Relaxed crystal structures

AgAsO2 (C2), relaxed in r2SCAN:
{"group": "C2", "cell": {"a": 9.373, "b": 4.515, "c": 6.743, "beta": 110.75}, "sites": [["Ag", "4c", 0.1142, 0, 0.3272], ["As", "4c", 0.1657, 0.9406, 0.8324], ["O", "4c", 0.2131, 0.5579, 0.9033], ["O", "4c", 0.2255, 0.4964, 0.3197]]}

AgAsO2 (Pbca), relaxed in r2SCAN:
{"group": "Pbca", "cell": {"a": 5.802, "b": 4.885, "c": 19.13}, "sites": [["Ag", "8c", 0.5552, 0.7397, 0.0348], ["As", "8c", 0.4359, 0.2632, 0.1596], ["O", "8c", 0.3506, 0.6183, 0.1423], ["O", "8c", 0.5616, 0.2082, 0.0797]]}
